Relaxed structures from a DFT study of NH3 adsorbed on hydroxylated monoclinic HfO2(-111), with 2.3 terminal OH, 2.3 bridging OH and 2.3 H2O per nm²

They can include metastable forms and reference structures, such as a clean host or a free molecule. Learned potentials proposed many of the starting structures, and made any amorphous part.

A slab (H27Hf36NO84), relaxed in r2SCAN+rVV10 with the first 54 atoms held:
148
Lattice="11.8704 0 0 -4.9449 11.0328 0 0 0 28" pbc="T T F"
H 5.781 0.335 5.001
H 0.175 4.016 5.002
H 6.436 7.677 5
H 2.74 1.61 5.149
H 3.403 8.965 5.148
O 3.085 2.509 5.249
H 2.27 3.106 5.204
H 9.008 5.277 5.155
O -2.521 6.178 5.25
H 8.532 6.772 5.204
O 3.746 9.864 5.249
H 2.93 10.46 5.204
O 6.57 0.337 5.549
O 0.965 4.016 5.55
O 7.226 7.679 5.548
H 7.351 2.435 5.778
H 1.745 6.111 5.779
H -3.86 9.795 5.774
O 7.866 3.129 6.224
O 2.26 6.805 6.224
O -3.345 10.486 6.223
O 10.631 0.476 6.784
O 5.026 4.154 6.785
O -0.58 7.831 6.784
O 4.208 0.469 6.934
O -1.397 4.146 6.936
O 4.867 7.824 6.936
Hf 9.511 2.274 7.338
Hf 3.906 5.952 7.338
Hf -1.699 9.63 7.337
Hf 3.778 2.548 7.42
Hf -1.828 6.225 7.42
Hf 4.438 9.903 7.42
O 8.237 0.675 7.487
O 2.632 4.353 7.487
O -2.974 8.031 7.483
Hf 6.253 0.118 7.598
O 1.75 1.951 7.561
Hf 0.649 3.796 7.598
O 8.016 5.628 7.565
Hf 6.913 7.473 7.598
O 2.41 9.307 7.561
Hf 0.501 0.396 7.899
Hf 6.766 4.074 7.9
Hf 1.161 7.751 7.899
O 5.815 2.093 8.199
O 0.21 5.771 8.199
O 6.476 9.449 8.198
O -0.583 2.231 8.48
O 5.682 5.909 8.48
O 0.077 9.586 8.479
O 8.479 3.11 8.806
O 2.873 6.789 8.806
O -2.731 10.466 8.805
O 3.741 2.848 9.46
O -1.867 6.518 9.458
O 4.396 10.203 9.459
O 6.62 0.161 9.84
O 1.012 3.841 9.845
O 7.277 7.516 9.836
O 0.203 0.295 10.024
O 6.47 3.968 10.022
O 0.865 7.645 10.02
Hf 5.463 1.994 10.358
Hf -0.142 5.669 10.358
Hf 6.122 9.351 10.356
O 4.209 0.413 10.605
O -1.399 4.091 10.617
Hf 5.998 5.968 10.612
O 4.864 7.769 10.602
Hf 0.395 9.646 10.617
Hf -0.268 2.296 10.651
O 9.644 1.681 10.819
Hf 8.515 3.482 10.815
O 4.039 5.359 10.812
Hf 2.904 7.161 10.808
O -1.564 9.038 10.805
Hf -2.702 10.843 10.805
Hf 8.391 0.098 11.038
Hf 2.787 3.775 11.038
Hf -2.819 7.462 11.028
O 1.78 1.806 11.386
O 8.034 5.479 11.391
O 2.429 9.155 11.396
O 7.235 1.939 11.577
O 1.624 5.615 11.581
O -3.981 9.299 11.562
O 4.517 2.918 11.942
O -1.085 6.61 11.935
O 5.169 10.276 11.937
O 6.007 6.32 12.624
O 0.411 9.99 12.633
O -0.249 2.621 12.666
O 3.224 7.218 12.943
O -2.369 10.885 12.935
O 8.845 3.547 12.972
O 2.44 3.675 13.186
O -3.178 7.373 13.156
O 3.078 11.019 13.186
Hf 1.479 1.691 13.511
Hf 7.735 5.385 13.506
Hf 2.141 9.05 13.524
Hf 7.609 1.965 13.796
Hf 1.986 5.635 13.799
Hf -3.618 9.317 13.794
O 0.243 0.12 13.865
O 5.623 1.409 13.929
O 6.5 3.817 13.858
O -0.004 5.084 13.938
O 0.899 7.489 13.879
O 6.267 8.755 13.898
Hf 4.475 3.216 13.97
Hf -1.136 6.917 13.954
Hf 5.13 10.572 13.963
Hf 4.987 7.176 14.095
Hf -0.611 10.855 14.097
Hf -1.287 3.515 14.196
O 9.642 1.573 14.453
O 4.025 5.298 14.488
O -1.575 8.975 14.497
O 3.236 1.618 14.628
O -2.409 5.379 14.594
O 3.88 8.976 14.643
O 0.48 2.599 15.182
O 6.645 6.331 15.2
O 1.043 10.001 15.205
H 0.995 3.291 15.628
H 7.161 7.051 15.609
H 1.56 10.698 15.639
O -3.95 9.01 15.844
O 7.332 1.81 15.867
O 1.666 5.394 15.866
H 11.232 0.449 16.153
H 5.979 2.713 16.225
O 5.162 3.292 16.169
H 5.497 4.199 16.222
H 0.413 6.311 16.168
O -0.451 6.853 16.174
H 6.627 9.966 16.195
O 5.855 10.614 16.159
H -0.173 7.766 16.332
H 8.142 1.638 16.355
H 2.47 5.427 16.392
H -3.148 9.019 16.373
N -1.671 3.732 16.525
H 9.205 3.758 16.728
H -1.304 4.644 16.789
H -1.234 3.023 17.102

A slab (H27Hf36NO84), relaxed in r2SCAN+rVV10 with the first 54 atoms held:
148
Lattice="11.8704 0 0 -4.9449 11.0328 0 0 0 28" pbc="T T F"
H 5.781 0.335 5.001
H 0.175 4.016 5.002
H 6.436 7.677 5
H 2.74 1.61 5.149
H 3.403 8.965 5.148
O 3.085 2.509 5.249
H 2.27 3.106 5.204
H 9.008 5.277 5.155
O -2.521 6.178 5.25
H 8.532 6.772 5.204
O 3.746 9.864 5.249
H 2.93 10.46 5.204
O 6.57 0.337 5.549
O 0.965 4.016 5.55
O 7.226 7.679 5.548
H 7.351 2.435 5.778
H 1.745 6.111 5.779
H -3.86 9.795 5.774
O 7.866 3.129 6.224
O 2.26 6.805 6.224
O -3.345 10.486 6.223
O 10.631 0.476 6.784
O 5.026 4.154 6.785
O -0.58 7.831 6.784
O 4.208 0.469 6.934
O -1.397 4.146 6.936
O 4.867 7.824 6.936
Hf 9.511 2.274 7.338
Hf 3.906 5.952 7.338
Hf -1.699 9.63 7.337
Hf 3.778 2.548 7.42
Hf -1.828 6.225 7.42
Hf 4.438 9.903 7.42
O 8.237 0.675 7.487
O 2.632 4.353 7.487
O -2.974 8.031 7.483
Hf 6.253 0.118 7.598
O 1.75 1.951 7.561
Hf 0.649 3.796 7.598
O 8.016 5.628 7.565
Hf 6.913 7.473 7.598
O 2.41 9.307 7.561
Hf 0.501 0.396 7.899
Hf 6.766 4.074 7.9
Hf 1.161 7.751 7.899
O 5.815 2.093 8.199
O 0.21 5.771 8.199
O 6.476 9.449 8.198
O -0.583 2.231 8.48
O 5.682 5.909 8.48
O 0.077 9.586 8.479
O 8.479 3.11 8.806
O 2.873 6.789 8.806
O -2.731 10.466 8.805
O 3.741 2.848 9.46
O -1.867 6.518 9.458
O 4.396 10.202 9.459
O 6.62 0.161 9.84
O 1.012 3.841 9.845
O 7.277 7.516 9.836
O 0.203 0.295 10.024
O 6.47 3.968 10.022
O 0.865 7.645 10.02
Hf 5.463 1.994 10.358
Hf -0.142 5.669 10.358
Hf 6.122 9.351 10.355
O 4.209 0.413 10.605
O -1.399 4.091 10.617
Hf 5.998 5.968 10.612
O 4.864 7.768 10.602
Hf 0.395 9.646 10.616
Hf -0.267 2.296 10.651
O 9.644 1.681 10.819
Hf 8.515 3.482 10.815
O 4.039 5.359 10.812
Hf 2.904 7.161 10.808
O -1.564 9.038 10.805
Hf -2.702 10.843 10.805
Hf 8.391 0.098 11.038
Hf 2.787 3.776 11.038
Hf -2.819 7.462 11.028
O 1.78 1.806 11.386
O 8.034 5.479 11.391
O 2.429 9.155 11.396
O 7.235 1.94 11.577
O 1.624 5.615 11.581
O -3.981 9.299 11.562
O 4.517 2.921 11.941
O -1.085 6.61 11.935
O 5.169 10.277 11.937
O 6.007 6.317 12.625
O 0.41 9.988 12.632
O -0.249 2.621 12.666
O 3.224 7.217 12.943
O -2.37 10.885 12.935
O 8.845 3.547 12.971
O 2.44 3.675 13.186
O -3.178 7.372 13.156
O 3.078 11.018 13.184
Hf 1.479 1.691 13.512
Hf 7.735 5.384 13.506
Hf 2.141 9.05 13.525
Hf 7.608 1.963 13.795
Hf 1.986 5.636 13.8
Hf -3.618 9.316 13.794
O 0.243 0.12 13.865
O 5.621 1.409 13.923
O 6.502 3.816 13.864
O -0.004 5.084 13.939
O 0.899 7.49 13.88
O 6.267 8.755 13.897
Hf 4.475 3.216 13.97
Hf -1.136 6.916 13.955
Hf 5.13 10.571 13.963
Hf 4.987 7.175 14.096
Hf -0.611 10.855 14.096
Hf -1.288 3.515 14.196
O 9.641 1.573 14.453
O 4.026 5.297 14.489
O -1.575 8.975 14.497
O 3.236 1.618 14.627
O -2.409 5.378 14.595
O 3.88 8.976 14.643
O 0.479 2.6 15.182
O 6.646 6.332 15.2
O 1.044 10.005 15.203
H 0.991 3.295 15.627
H 7.161 7.053 15.608
H 1.56 10.707 15.633
O -3.951 9.009 15.843
O 7.326 1.786 15.864
O 1.667 5.396 15.866
H 11.231 0.448 16.152
H 5.974 2.698 16.227
O 5.162 3.282 16.169
H 5.502 4.187 16.222
H 0.411 6.315 16.17
O -0.452 6.857 16.175
H 6.626 9.965 16.196
O 5.854 10.614 16.158
H -0.173 7.77 16.331
H 8.134 1.612 16.355
H 2.47 5.426 16.393
H -3.149 9.017 16.374
N 10.194 3.725 16.523
H 9.198 3.755 16.721
H -1.307 4.634 16.795
H -1.247 3.01 17.1

A slab (H27Hf36NO84), relaxed in r2SCAN+rVV10 with the first 54 atoms held:
148
Lattice="11.8704 0 0 -4.9449 11.0328 0 0 0 28" pbc="T T F"
H 5.781 0.335 5.001
H 0.175 4.016 5.002
H 6.436 7.677 5
H 2.74 1.61 5.149
H 3.403 8.965 5.148
O 3.085 2.509 5.249
H 2.27 3.106 5.204
H 9.008 5.277 5.155
O -2.521 6.178 5.25
H 8.532 6.772 5.204
O 3.746 9.864 5.249
H 2.93 10.46 5.204
O 6.57 0.337 5.549
O 0.965 4.016 5.55
O 7.226 7.679 5.548
H 7.351 2.435 5.778
H 1.745 6.111 5.779
H -3.86 9.795 5.774
O 7.866 3.129 6.224
O 2.26 6.805 6.224
O -3.345 10.486 6.223
O 10.631 0.476 6.784
O 5.026 4.154 6.785
O -0.58 7.831 6.784
O 4.208 0.469 6.934
O -1.397 4.146 6.936
O 4.867 7.824 6.936
Hf 9.511 2.274 7.338
Hf 3.906 5.952 7.338
Hf -1.699 9.63 7.337
Hf 3.778 2.548 7.42
Hf -1.828 6.225 7.42
Hf 4.438 9.903 7.42
O 8.237 0.675 7.487
O 2.632 4.353 7.487
O -2.974 8.031 7.483
Hf 6.253 0.118 7.598
O 1.75 1.951 7.561
Hf 0.649 3.796 7.598
O 8.016 5.628 7.565
Hf 6.913 7.473 7.598
O 2.41 9.307 7.561
Hf 0.501 0.396 7.899
Hf 6.766 4.074 7.9
Hf 1.161 7.751 7.899
O 5.815 2.093 8.199
O 0.21 5.771 8.199
O 6.476 9.449 8.198
O -0.583 2.231 8.48
O 5.682 5.909 8.48
O 0.077 9.586 8.479
O 8.479 3.11 8.806
O 2.873 6.789 8.806
O -2.731 10.466 8.805
O 3.736 2.854 9.459
O -1.86 6.532 9.46
O 4.4 10.199 9.456
O 6.617 0.163 9.834
O 1.017 3.842 9.841
O 7.279 7.519 9.845
O 0.205 0.291 10.02
O 6.467 3.974 10.024
O 0.864 7.646 10.023
Hf 5.461 1.997 10.354
Hf -0.14 5.672 10.359
Hf 6.124 9.347 10.357
O 4.202 0.414 10.591
Hf -0.266 2.294 10.615
O -1.397 4.089 10.59
O 4.866 7.769 10.611
Hf 0.394 9.647 10.611
Hf 5.998 5.976 10.652
O 9.65 1.685 10.814
Hf 8.509 3.49 10.805
O 4.039 5.36 10.823
Hf 2.91 7.162 10.814
O -1.561 9.034 10.824
Hf -2.7 10.838 10.806
Hf 8.391 0.108 11.025
Hf 2.784 3.78 11.043
Hf -2.817 7.45 11.04
O 1.769 1.802 11.392
O 8.046 5.485 11.383
O 2.431 9.16 11.386
O 7.23 1.947 11.561
O 1.631 5.62 11.582
O -3.979 9.293 11.578
O 4.502 2.916 11.937
O 5.177 10.282 11.931
O -1.096 6.566 11.95
O -0.237 2.667 12.632
O 0.412 10.023 12.618
O 6.022 6.308 12.665
O 8.849 3.538 12.933
O -2.375 10.903 12.938
O 3.249 7.235 12.971
O 8.035 0.023 13.154
O 2.412 3.671 13.199
O -3.162 7.357 13.188
Hf 1.487 1.695 13.514
Hf 7.748 5.374 13.509
Hf 2.132 9.07 13.501
O 0.236 0.138 13.843
Hf 7.596 1.968 13.793
Hf 2.019 5.668 13.801
O 0.882 7.506 13.792
Hf -3.616 9.319 13.796
O 5.612 1.404 13.908
O 6.513 3.801 13.855
O 6.265 8.766 13.944
Hf 5.129 10.6 13.949
Hf 4.473 3.219 13.96
O 0.047 5.088 14.017
Hf -1.124 6.901 13.976
Hf -1.27 3.506 14.099
Hf -0.615 10.86 14.092
Hf 4.983 7.202 14.202
O 4.049 5.237 14.433
O 9.638 1.629 14.488
O -1.576 8.984 14.478
O 3.216 1.625 14.647
O -2.366 5.297 14.626
O 3.859 9.065 14.592
O 0.358 2.584 15.216
O 6.747 6.277 15.182
O 1.035 10.001 15.198
H 7.258 6.963 15.64
H 1.554 10.712 15.617
H 0.887 3.216 15.718
O 7.271 1.672 15.844
O 1.874 5.902 15.882
O -3.927 9.114 15.862
H 5.626 4.139 16.15
H 5.974 2.624 16.196
O 5.199 3.269 16.158
H 0.428 6.552 16.226
O -0.439 7.057 16.157
H -0.179 7.99 16.197
H 6.676 10.025 16.168
O 5.823 10.58 16.159
H 11.063 0.461 16.278
H 8.073 1.676 16.374
H 2.522 5.402 16.383
H -3.125 9.144 16.39
N 4.542 7.382 16.505
H 3.533 7.29 16.616
H 4.795 8.319 16.808
H 5.002 6.705 17.102

A slab (H27Hf36NO84), relaxed in r2SCAN+rVV10 with the first 54 atoms held:
148
Lattice="11.8704 0 0 -4.9449 11.0328 0 0 0 28" pbc="T T F"
H 5.781 0.335 5.001
H 0.175 4.016 5.002
H 6.436 7.677 5
H 2.74 1.61 5.149
H 3.403 8.965 5.148
O 3.085 2.509 5.249
H 2.27 3.106 5.204
H 9.008 5.277 5.155
O -2.521 6.178 5.25
H 8.532 6.772 5.204
O 3.746 9.864 5.249
H 2.93 10.46 5.204
O 6.57 0.337 5.549
O 0.965 4.016 5.55
O 7.226 7.679 5.548
H 7.351 2.435 5.778
H 1.745 6.111 5.779
H -3.86 9.795 5.774
O 7.866 3.129 6.224
O 2.26 6.805 6.224
O -3.345 10.486 6.223
O 10.631 0.476 6.784
O 5.026 4.154 6.785
O -0.58 7.831 6.784
O 4.208 0.469 6.934
O -1.397 4.146 6.936
O 4.867 7.824 6.936
Hf 9.511 2.274 7.338
Hf 3.906 5.952 7.338
Hf -1.699 9.63 7.337
Hf 3.778 2.548 7.42
Hf -1.828 6.225 7.42
Hf 4.438 9.903 7.42
O 8.237 0.675 7.487
O 2.632 4.353 7.487
O -2.974 8.031 7.483
Hf 6.253 0.118 7.598
O 1.75 1.951 7.561
Hf 0.649 3.796 7.598
O 8.016 5.628 7.565
Hf 6.913 7.473 7.598
O 2.41 9.307 7.561
Hf 0.501 0.396 7.899
Hf 6.766 4.074 7.9
Hf 1.161 7.751 7.899
O 5.815 2.093 8.199
O 0.21 5.771 8.199
O 6.476 9.449 8.198
O -0.583 2.231 8.48
O 5.682 5.909 8.48
O 0.077 9.586 8.479
O 8.479 3.11 8.806
O 2.873 6.789 8.806
O -2.731 10.466 8.805
O 3.741 2.848 9.46
O -1.867 6.518 9.458
O 4.396 10.202 9.459
O 6.62 0.161 9.84
O 1.012 3.841 9.845
O 7.277 7.516 9.836
O 0.203 0.295 10.024
O 6.47 3.968 10.022
O 0.865 7.645 10.02
Hf 5.463 1.994 10.358
Hf -0.142 5.669 10.358
Hf 6.122 9.351 10.356
O 4.209 0.413 10.605
O -1.398 4.091 10.617
Hf 5.998 5.968 10.613
O 4.864 7.769 10.602
Hf 0.395 9.646 10.616
Hf -0.267 2.296 10.65
O 9.644 1.681 10.819
Hf 8.515 3.482 10.815
O 4.039 5.359 10.812
Hf 2.904 7.161 10.808
O -1.564 9.038 10.805
Hf -2.702 10.843 10.805
Hf 8.391 0.098 11.038
Hf 2.787 3.776 11.038
Hf -2.819 7.462 11.028
O 1.78 1.806 11.386
O 8.034 5.479 11.391
O 2.429 9.155 11.396
O 7.235 1.94 11.577
O 1.624 5.615 11.581
O -3.981 9.299 11.562
O 4.518 2.921 11.941
O -1.085 6.611 11.935
O 5.17 10.277 11.937
O 6.007 6.318 12.625
O 0.41 9.988 12.632
O -0.249 2.621 12.665
O 3.224 7.217 12.943
O -2.37 10.885 12.935
O 8.845 3.548 12.971
O 2.44 3.675 13.186
O -3.178 7.372 13.156
O 3.078 11.019 13.184
Hf 1.479 1.691 13.511
Hf 7.735 5.385 13.506
Hf 2.141 9.05 13.525
Hf 7.608 1.963 13.795
Hf 1.987 5.636 13.8
Hf -3.618 9.317 13.794
O 0.243 0.12 13.865
O 5.621 1.409 13.923
O 6.502 3.816 13.864
O -0.004 5.084 13.939
O 0.899 7.49 13.881
O 6.267 8.755 13.897
Hf 4.475 3.216 13.97
Hf -1.136 6.917 13.955
Hf 5.13 10.572 13.962
Hf 4.987 7.175 14.096
Hf -0.611 10.855 14.096
Hf -1.288 3.515 14.196
O 9.642 1.573 14.452
O 4.025 5.298 14.489
O -1.575 8.975 14.497
O 3.236 1.618 14.627
O -2.409 5.378 14.596
O 3.88 8.977 14.643
O 0.479 2.6 15.182
O 6.646 6.333 15.2
O 1.045 10.005 15.203
H 0.992 3.294 15.627
H 7.161 7.054 15.608
H 1.56 10.709 15.631
O -3.95 9.01 15.843
O 7.325 1.783 15.864
O 1.666 5.396 15.866
H 11.235 0.451 16.149
H 5.972 2.698 16.227
O 5.161 3.284 16.169
H 5.504 4.189 16.221
H 0.411 6.316 16.17
O -0.452 6.857 16.175
H 6.626 9.968 16.197
O 5.856 10.618 16.159
H -0.174 7.77 16.332
H 8.133 1.611 16.355
H 2.47 5.426 16.393
H -3.148 9.016 16.373
N 10.199 3.723 16.524
H 9.204 3.766 16.723
H -1.29 4.627 16.798
H -1.251 3.002 17.098

A slab (H27Hf36NO84), relaxed in r2SCAN+rVV10 with the first 54 atoms held:
148
Lattice="11.8704 0 0 -4.9449 11.0328 0 0 0 28" pbc="T T F"
H 5.781 0.335 5.001
H 0.175 4.016 5.002
H 6.436 7.677 5
H 2.74 1.61 5.149
H 3.403 8.965 5.148
O 3.085 2.509 5.249
H 2.27 3.106 5.204
H 9.008 5.277 5.155
O -2.521 6.178 5.25
H 8.532 6.772 5.204
O 3.746 9.864 5.249
H 2.93 10.46 5.204
O 6.57 0.337 5.549
O 0.965 4.016 5.55
O 7.226 7.679 5.548
H 7.351 2.435 5.778
H 1.745 6.111 5.779
H -3.86 9.795 5.774
O 7.866 3.129 6.224
O 2.26 6.805 6.224
O -3.345 10.486 6.223
O 10.631 0.476 6.784
O 5.026 4.154 6.785
O -0.58 7.831 6.784
O 4.208 0.469 6.934
O -1.397 4.146 6.936
O 4.867 7.824 6.936
Hf 9.511 2.274 7.338
Hf 3.906 5.952 7.338
Hf -1.699 9.63 7.337
Hf 3.778 2.548 7.42
Hf -1.828 6.225 7.42
Hf 4.438 9.903 7.42
O 8.237 0.675 7.487
O 2.632 4.353 7.487
O -2.974 8.031 7.483
Hf 6.253 0.118 7.598
O 1.75 1.951 7.561
Hf 0.649 3.796 7.598
O 8.016 5.628 7.565
Hf 6.913 7.473 7.598
O 2.41 9.307 7.561
Hf 0.501 0.396 7.899
Hf 6.766 4.074 7.9
Hf 1.161 7.751 7.899
O 5.815 2.093 8.199
O 0.21 5.771 8.199
O 6.476 9.449 8.198
O -0.583 2.231 8.48
O 5.682 5.909 8.48
O 0.077 9.586 8.479
O 8.479 3.11 8.806
O 2.873 6.789 8.806
O -2.731 10.466 8.805
O 3.742 2.862 9.46
O -1.857 6.544 9.46
O 4.404 10.216 9.456
O 6.62 0.168 9.836
O 1.019 3.848 9.837
O 7.284 7.515 9.838
O 0.205 0.296 10.023
O 6.47 3.973 10.022
O 0.863 7.647 10.024
Hf 5.462 1.997 10.356
Hf -0.141 5.672 10.36
Hf 6.123 9.35 10.357
O 4.199 0.417 10.577
Hf -0.263 2.301 10.617
O -1.404 4.09 10.559
Hf 6.002 5.973 10.617
O 4.864 7.768 10.585
Hf 0.396 9.652 10.616
O 9.658 1.686 10.846
Hf 8.515 3.491 10.812
O 4.044 5.365 10.83
Hf 2.904 7.167 10.809
O -1.554 9.036 10.846
Hf -2.703 10.849 10.81
Hf 8.392 0.105 11.036
Hf 2.784 3.784 11.047
Hf -2.814 7.452 11.042
O 1.765 1.818 11.391
O 8.038 5.486 11.393
O 2.435 9.167 11.384
O 7.234 1.946 11.573
O 1.628 5.619 11.585
O -3.974 9.291 11.564
O 4.505 2.913 11.943
O 5.153 10.249 11.937
O -1.115 6.534 11.958
O -0.213 2.755 12.623
O 6.042 6.357 12.627
O 0.442 10.073 12.613
O 8.857 3.567 12.944
O 3.251 7.243 12.94
O -2.363 10.926 12.934
O 8.038 0.011 13.187
O 2.44 3.703 13.21
O -3.166 7.368 13.199
Hf 1.475 1.723 13.529
Hf 7.771 5.388 13.521
Hf 2.148 9.076 13.508
O 0.221 0.143 13.729
O 0.865 7.533 13.691
Hf 7.609 1.99 13.795
O 6.508 3.838 13.84
Hf 2.015 5.692 13.81
Hf -3.606 9.346 13.784
O 5.62 1.435 13.939
Hf 4.481 3.241 13.965
Hf -1.118 6.927 13.984
O 6.286 8.782 13.952
Hf 5.132 10.595 13.964
Hf -1.236 3.512 14.13
O 0.074 5.124 14.114
Hf 5.013 7.195 14.094
Hf -0.607 10.883 14.081
O 9.632 1.637 14.448
O -1.56 9.003 14.447
O 4.061 5.3 14.463
O 3.218 1.642 14.648
O -2.366 5.314 14.642
O 3.886 8.995 14.639
O 0.326 2.51 15.178
O 6.656 6.322 15.207
O 1.03 9.99 15.196
H 7.178 7.005 15.659
H 1.554 10.669 15.651
O -3.883 9.242 15.847
O 7.292 1.793 15.855
O 1.895 6.09 15.87
H 0.892 2.849 15.961
H 11.184 0.634 16.086
O -0.408 7.178 16.127
H -0.229 8.13 16.146
O 5.882 10.762 16.108
H 5.993 2.68 16.192
O 5.166 3.27 16.164
H 5.502 4.174 16.249
H 0.513 6.75 16.172
H 6.694 10.165 16.176
H 2.702 6.327 16.333
H 8.085 1.79 16.398
H -3.081 9.236 16.376
H 1.917 4.388 16.911
H 2.825 3.017 16.975
N 1.891 3.389 17.116
H 1.644 3.262 18.089
